Relaxed structures: F-43m CuI(100) on I4/mcm SrS2(001)

2 cells of CuI(100) on 1 of SrS2(001), with [001] along [010]; the film is strained by +2.0% and +2.0% in the plane and −2.8% along its normal. The learned potential PET-MAD placed the film on the substrate, for up to three pairs of terminations. DFT then relaxed up to 6 Å on each side of the interface, with the rest of the substrate held and the rest of the film rigid, and the same atoms of each slab alone.

The interface (14 Cu, 14 I, 20 S and 10 Sr atoms), relaxed in r2SCAN+rVV10:
58
Lattice="6.1029 0 0 0 6.1029 0 0 0 53.76" pbc="T T F"
S 2.316 0.745 7.017
S 3.786 5.364 7.017
Sr 3.056 3.053 8.641
Sr 0.003 6.098 8.633
S 0.743 2.308 10.487
S 5.358 3.8 10.494
S 3.799 0.743 10.593
S 2.304 5.358 10.593
Sr 0 0 12.461
Sr 3.051 3.051 12.461
S 2.308 0.743 14.37
S 5.359 2.308 14.37
S 0.743 3.795 14.37
S 3.795 5.359 14.37
Sr 0 0 16.279
Sr 3.051 3.051 16.279
S 3.795 0.743 18.188
S 0.743 2.308 18.188
S 5.359 3.795 18.188
S 2.308 5.359 18.188
Sr 0 0 20.097
Sr 3.051 3.051 20.097
S 2.306 0.745 22.006
S 5.359 2.303 21.995
S 0.749 3.797 21.995
S 3.802 5.355 22.007
Sr 3.056 3.05 23.933
Sr 0.006 6.1 23.938
S 3.801 0.743 25.588
S 2.32 5.359 25.587
I 0.018 3.043 25.826
Cu 4.559 1.429 27.534
Cu 1.629 4.611 27.534
I 3.092 3.03 28.959
I 0.04 6.081 28.963
Cu 1.565 1.509 30.422
Cu 4.613 4.556 30.422
I 0.038 3.032 31.867
I 3.089 6.083 31.867
Cu 4.615 1.506 33.321
Cu 1.563 4.558 33.321
I 3.089 3.032 34.775
I 0.038 6.083 34.775
Cu 1.563 1.506 36.229
Cu 4.615 4.558 36.229
I 0.038 3.032 37.684
I 3.089 6.083 37.684
Cu 4.615 1.506 39.138
Cu 1.563 4.558 39.138
I 3.089 3.032 40.592
I 0.038 6.083 40.592
Cu 1.563 1.5 42.056
Cu 4.617 4.558 42.058
I 0.042 3.034 43.51
I 3.093 6.087 43.512
Cu 4.024 2.107 44.653
Cu 2.159 3.969 44.659
I 3.094 3.034 46.755

The strained slab of F-43m CuI(100) alone (14 Cu and 14 I atoms), relaxed in r2SCAN+rVV10:
28
Lattice="6.1029 0 0 0 6.1029 0 0 0 34.56" pbc="T T F"
I 0.037 3.034 6.765
Cu 5.211 2.1 8.856
Cu 0.972 3.962 8.856
I 3.091 3.032 9.994
I 0.041 6.083 9.993
Cu 1.568 1.503 11.453
Cu 4.616 4.559 11.451
I 0.042 3.033 12.917
I 3.094 6.084 12.917
Cu 4.619 1.507 14.371
Cu 1.568 4.559 14.371
I 3.094 3.033 15.825
I 0.042 6.084 15.825
Cu 1.568 1.507 17.279
Cu 4.619 4.559 17.279
I 0.042 3.033 18.734
I 3.094 6.084 18.734
Cu 4.619 1.507 20.188
Cu 1.568 4.559 20.188
I 3.094 3.033 21.642
I 0.042 6.084 21.642
Cu 1.568 1.501 23.107
Cu 4.622 4.559 23.108
I 0.047 3.035 24.56
I 3.097 6.088 24.562
Cu 4.029 2.108 25.703
Cu 2.163 3.97 25.709
I 3.099 3.035 27.805

The interface (14 Cu, 14 I, 20 S and 10 Sr atoms), relaxed in r2SCAN+rVV10:
58
Lattice="6.1029 0 0 0 6.1029 0 0 0 51.84" pbc="T T F"
S 2.316 0.745 6.516
S 3.786 5.364 6.516
Sr 3.056 3.053 8.14
Sr 0.003 6.098 8.131
S 0.743 2.308 9.986
S 5.358 3.8 9.993
S 3.799 0.743 10.091
S 2.304 5.358 10.092
Sr 0 0 11.96
Sr 3.051 3.051 11.96
S 2.308 0.743 13.869
S 5.359 2.308 13.869
S 0.743 3.795 13.869
S 3.795 5.359 13.869
Sr 0 0 15.778
Sr 3.051 3.051 15.778
S 3.795 0.743 17.687
S 0.743 2.308 17.687
S 5.359 3.795 17.687
S 2.308 5.359 17.687
Sr 0 0 19.596
Sr 3.051 3.051 19.596
S 3.816 5.365 21.45
S 2.292 0.723 21.45
S 5.371 2.274 21.559
S 0.729 3.801 21.596
Sr 3.072 3.002 23.387
Sr 6.071 6.099 23.489
S 2.367 5.324 24.853
S 3.778 0.765 25.152
Cu 3.206 1.939 26.893
I 0.99 0.998 27.703
I 4.309 4.046 27.666
Cu 2.687 5.613 29.005
Cu 5.729 2.565 29.245
I 4.192 0.967 30.604
I 1.215 4.083 30.603
Cu 2.699 2.52 32.051
Cu 5.75 5.571 32.051
I 1.173 0.994 33.506
I 4.224 4.045 33.506
Cu 5.75 2.52 34.96
Cu 2.699 5.571 34.96
I 4.224 0.994 36.414
I 1.173 4.045 36.414
Cu 2.699 2.52 37.868
Cu 5.75 5.571 37.868
I 1.173 0.994 39.322
I 4.224 4.045 39.322
Cu 5.75 2.52 40.776
Cu 2.699 5.571 40.776
I 4.227 0.997 42.194
I 1.185 4.056 42.263
Cu 2.793 2.563 43.832
Cu 5.79 5.667 43.829
Cu 5.211 1.974 44.5
I 1.296 0.99 45.27
I 4.226 4.165 45.271

The strained slab of F-43m CuI(100) alone (14 Cu and 14 I atoms), relaxed in r2SCAN+rVV10:
28
Lattice="6.1029 0 0 0 6.1029 0 0 0 30.72" pbc="T T F"
I 1.182 0.86 6.503
I 4.345 4.027 6.508
Cu 2.146 3.058 7.279
Cu 5.835 2.448 7.938
Cu 2.75 5.464 7.95
I 4.239 0.963 9.511
I 1.175 4.02 9.582
Cu 2.699 2.498 10.998
Cu 5.75 5.549 10.998
I 1.173 0.972 12.452
I 4.224 4.024 12.452
Cu 5.75 2.498 13.906
Cu 2.699 5.549 13.906
I 4.224 0.972 15.36
I 1.173 4.024 15.36
Cu 2.699 2.498 16.814
Cu 5.75 5.549 16.814
I 1.173 0.972 18.269
I 4.224 4.024 18.269
Cu 5.75 2.498 19.723
Cu 2.699 5.549 19.723
I 4.227 0.975 21.14
I 1.185 4.034 21.21
Cu 2.793 2.541 22.778
Cu 5.79 5.645 22.775
Cu 5.211 1.952 23.447
I 1.296 0.968 24.217
I 4.226 4.143 24.217
